Relaxed crystal structures

BiNiO4 (I41md), relaxed in HSE06:
{"group": "I4_1md", "cell": {"a": 6.79, "c": 6.056}, "sites": [["Bi", "4a", 0, 0, 0], ["Ni", "4a", 0, 0, 0.494], ["O", "8b", 0, 0.3146, 0.5175], ["O", "8b", 0, 0.314, 0.9793]]}

Ni4TiGeO8 (F-43m), relaxed in HSE06:
{"group": "F-43m", "cell": {"a": 8.281}, "sites": [["Ni", "16e", 0.6255, 0.6255, 0.6255], ["Ti", "4a", 0, 0, 0], ["Ge", "4c", 0.25, 0.25, 0.25], ["O", "16e", 0.3743, 0.3743, 0.3743], ["O", "16e", 0.8729, 0.8729, 0.8729]]}

Ni4TiGeO8 (F-43m), relaxed in r2SCANh:
{"group": "F-43m", "cell": {"a": 8.258}, "sites": [["Ni", "16e", 0.6255, 0.6255, 0.6255], ["Ti", "4a", 0, 0, 0], ["Ge", "4c", 0.25, 0.25, 0.25], ["O", "16e", 0.3745, 0.3745, 0.3745], ["O", "16e", 0.8723, 0.8723, 0.8723]]}

Mg3Ni3MnO8 (R-3m), relaxed in HSE06:
{"group": "R-3m", "cell": {"a": 5.919, "c": 14.338}, "sites": [["Mg", "9d", 0.5, 0, 0.5], ["Ni", "9e", 0.5, 0, 0], ["Mn", "3b", 0, 0, 0.5], ["O", "6c", 0, 0, 0.249], ["O", "18h", 0.1514, 0.8486, 0.5757]]}

SrNiTeO6 (P312), relaxed in HSE06:
{"group": "P312", "cell": {"a": 4.995, "c": 5.463}, "sites": [["Sr", "1a", 0, 0, 0], ["Ni", "1d", "1/3", "2/3", 0.5], ["Te", "1f", "2/3", "1/3", 0.5], ["O", "6l", 0.0085, 0.3818, 0.6934]]}

Ni4TiGeO8 (R3m), relaxed in HSE06:
{"group": "R3m", "cell": {"a": 5.889, "c": 14.417}, "sites": [["Ni", "3a", 0, 0, 0], ["Ge", "3a", 0, 0, 0.2574], ["Ti", "3a", 0, 0, 0.6399], ["Ni", "9b", 0.1693, 0.8307, 0.4634], ["O", "3a", 0, 0, 0.3805], ["O", "3a", 0, 0, 0.8683], ["O", "9b", 0.8332, 0.1668, 0.5493], ["O", "9b", 0.1521, 0.8479, 0.7085]]}
